Relaxed crystal structures

CsMgAsO4·6H2O (F-43m), relaxed in r2SCAN+rVV10:
{"group": "F-43m", "cell": {"a": 10.122}, "sites": [["Cs", "4a", 0, 0, 0], ["Mg", "4c", 0.25, 0.25, 0.25], ["H", "48h", 0.1935, 0.1935, 0.5108], ["As", "4b", 0.5, 0.5, 0.5], ["O", "16e", 0.5965, 0.5965, 0.5965], ["O", "24g", 0.046, 0.25, 0.25]]}

CsOH·6H2O (Pmm2), relaxed in r2SCAN+rVV10:
{"group": "Pmm2", "cell": {"a": 4.771, "b": 4.701, "c": 7.77}, "sites": [["Cs", "1d", 0.5, 0.5, 0.268], ["O", "1a", 0, 0, 0.1335], ["H", "1a", 0, 0, 0.2577], ["O", "1c", 0.5, 0, -0.0251], ["H", "2e", 0.3301, 0, 0.0486], ["O", "1b", 0, 0.5, -0.0467], ["H", "2g", 0, 0.3297, 0.0285], ["O", "1c", 0.5, 0, 0.5168], ["H", "2h", 0.5, 0.1641, 0.5941], ["O", "1b", 0, 0.5, 0.5029], ["H", "2g", 0, 0.3347, 0.5788], ["O", "1a", 0, 0, 0.7211], ["H", "2e", 0.162, 0, 0.7964], ["O", "1d", 0.5, 0.5, 0.7289], ["H", "2f", 0.3385, 0.5, 0.8064]]}

CsK(OH)2·4H2O (P4mm), relaxed in r2SCAN+rVV10:
{"group": "P4mm", "cell": {"a": 4.69, "c": 7.931}, "sites": [["Cs", "1b", 0.5, 0.5, 0.305], ["K", "1b", 0.5, 0.5, 0.7999], ["O", "2c", 0.5, 0, -0.0052], ["O", "1a", 0, 0, 0.1663], ["H", "1a", 0, 0, 0.2879], ["H", "4e", 0.3292, 0, 0.0681], ["O", "2c", 0.5, 0, 0.5492], ["O", "1a", 0, 0, 0.7055], ["H", "1a", 0, 0, 0.8268], ["H", "4e", 0.3256, 0, 0.6209]]}

CsNa(OH)2·4H2O (P4mm), relaxed in r2SCAN+rVV10:
{"group": "P4mm", "cell": {"a": 4.631, "c": 7.714}, "sites": [["Cs", "1b", 0.5, 0.5, 0.336], ["Na", "1b", 0.5, 0.5, 0.8461], ["O", "2c", 0.5, 0, 0.001], ["O", "1a", 0, 0, 0.1802], ["H", "1a", 0, 0, 0.3053], ["H", "4e", 0.3282, 0, 0.0775], ["O", "2c", 0.5, 0, 0.5814], ["O", "1a", 0, 0, 0.7379], ["H", "1a", 0, 0, 0.8621], ["H", "4e", 0.3233, 0, 0.6555]]}

CsOH·4H2O (Amm2), relaxed in r2SCAN+rVV10:
{"group": "Amm2", "cell": {"a": 4.828, "b": 4.58, "c": 12.378}, "sites": [["Cs", "2b", 0.5, 0, 0.701], ["O", "2a", 0, 0, 0.1206], ["H", "2a", 0, 0, 0.1986], ["O", "2b", 0.5, 0, 0.0051], ["H", "4c", 0.3335, 0, 0.0514], ["O", "2a", 0, 0, 0.5149], ["H", "4d", 0, 0.1753, 0.5622], ["O", "2b", 0.5, 0, 0.3615], ["H", "4e", 0.5, 0.1654, 0.4113], ["O", "2a", 0, 0, 0.8517], ["H", "4d", 0, 0.1699, 0.8985]]}

CsK(OH)2·6H2O (Amm2), relaxed in r2SCAN+rVV10:
{"group": "Amm2", "cell": {"a": 4.727, "b": 4.613, "c": 19.61}, "sites": [["Cs", "2b", 0.5, 0, 0.6246], ["K", "2b", 0.5, 0, 0.8257], ["O", "2a", 0, 0, 0.0713], ["H", "2a", 0, 0, 0.1205], ["O", "2b", 0.5, 0, -0.0022], ["H", "4c", 0.3307, 0, 0.0274], ["O", "2a", 0, 0, 0.505], ["H", "4d", 0, 0.1738, 0.5348], ["O", "2b", 0.5, 0, 0.2263], ["H", "4c", 0.3258, 0, 0.255], ["O", "2a", 0, 0, 0.7226], ["H", "4d", 0, 0.1764, 0.752], ["O", "2a", 0, 0, 0.2881], ["H", "2a", 0, 0, 0.3371], ["O", "2b", 0.5, 0, 0.4089], ["H", "4e", 0.5, 0.163, 0.4407], ["O", "2a", 0, 0, 0.9016], ["H", "4d", 0, 0.1679, 0.9315]]}
